Relaxed structures: TiN(001) on TaC(110) (rock salt structure)

The metal film is strained to fit the substrate, and the learned potential PET-MAD placed it. DFT then relaxed the substrate's upper half and the film's two nearest planes, with the rest of the film rigid.

The substrate's slab alone (24 C and 24 Ta atoms), relaxed in r2SCAN+rVV10:
48
Lattice="0 4.4543 0 -12.5986 0 0 0 0 27.6638" pbc="T T F"
C -9.448 2.229 5.5
C -6.299 2.229 5.5
C -3.149 2.229 5.5
C 0 2.229 5.5
Ta -9.448 0.002 5.689
Ta -6.299 0.002 5.689
Ta -3.149 0.002 5.689
Ta 0 0.002 5.689
Ta -11.023 2.229 6.975
Ta -7.874 2.229 6.975
Ta -4.724 2.229 6.975
Ta -1.574 2.229 6.975
C -11.023 0.002 7.068
C -7.874 0.002 7.068
C -4.724 0.002 7.068
C -1.574 0.002 7.068
Ta -9.449 0 8.652
Ta -6.299 0 8.652
Ta -3.15 0 8.652
Ta 0 0 8.652
C -9.449 2.227 8.652
C -6.299 2.227 8.652
C -3.15 2.227 8.652
C 0 2.227 8.652
C -11.024 4.453 10.232
C -7.874 4.453 10.232
C -4.724 4.453 10.232
C -1.575 4.453 10.232
Ta -11.024 2.226 10.258
Ta -7.874 2.226 10.258
Ta -4.725 2.226 10.258
Ta -1.575 2.226 10.258
C -9.449 2.227 11.825
C -6.299 2.227 11.825
C -3.15 2.227 11.825
C 0 2.227 11.825
Ta -9.449 0 11.912
Ta -6.299 0 11.912
Ta -3.15 0 11.912
Ta 0 0 11.912
Ta -11.024 2.227 13.204
Ta -7.874 2.227 13.204
Ta -4.725 2.227 13.204
Ta -1.575 2.227 13.204
C -11.024 4.454 13.394
C -7.874 4.454 13.394
C -4.725 4.454 13.394
C -1.575 4.454 13.394

The strained film alone (24 N and 24 Ti atoms), relaxed in r2SCAN+rVV10:
48
Lattice="0 4.4543 0 -12.5986 0 0 0 0 27.6638" pbc="T T F"
N -10.921 1.593 15.586
N -6.722 1.593 15.586
N -2.522 1.593 15.586
N -8.822 3.82 15.586
N -4.622 3.82 15.586
N -0.422 3.82 15.586
Ti -8.822 1.593 15.735
Ti -4.622 1.593 15.735
Ti -0.423 1.593 15.735
Ti -10.921 3.82 15.735
Ti -6.722 3.82 15.735
Ti -2.522 3.82 15.735
Ti -10.922 1.593 17.725
N -8.822 1.593 17.703
Ti -6.722 1.593 17.725
N -4.622 1.593 17.703
Ti -2.522 1.593 17.725
N -0.423 1.593 17.703
N -10.921 3.82 17.703
Ti -8.822 3.82 17.725
N -6.722 3.82 17.703
Ti -4.622 3.82 17.725
N -2.522 3.82 17.703
Ti -0.423 3.82 17.725
N -10.922 1.592 19.811
Ti -8.822 1.592 19.811
N -6.722 1.592 19.811
Ti -4.623 1.592 19.811
N -2.523 1.592 19.811
Ti -0.423 1.592 19.811
Ti -10.922 3.819 19.811
N -8.822 3.819 19.811
Ti -6.722 3.819 19.811
N -4.623 3.819 19.811
Ti -2.523 3.819 19.811
N -0.423 3.819 19.811
Ti -10.922 1.592 21.924
N -8.822 1.592 21.924
Ti -6.722 1.592 21.924
N -4.623 1.592 21.924
Ti -2.523 1.592 21.924
N -0.423 1.592 21.924
N -10.922 3.819 21.924
Ti -8.822 3.819 21.924
N -6.722 3.819 21.924
Ti -4.623 3.819 21.924
N -2.523 3.819 21.924
Ti -0.423 3.819 21.924
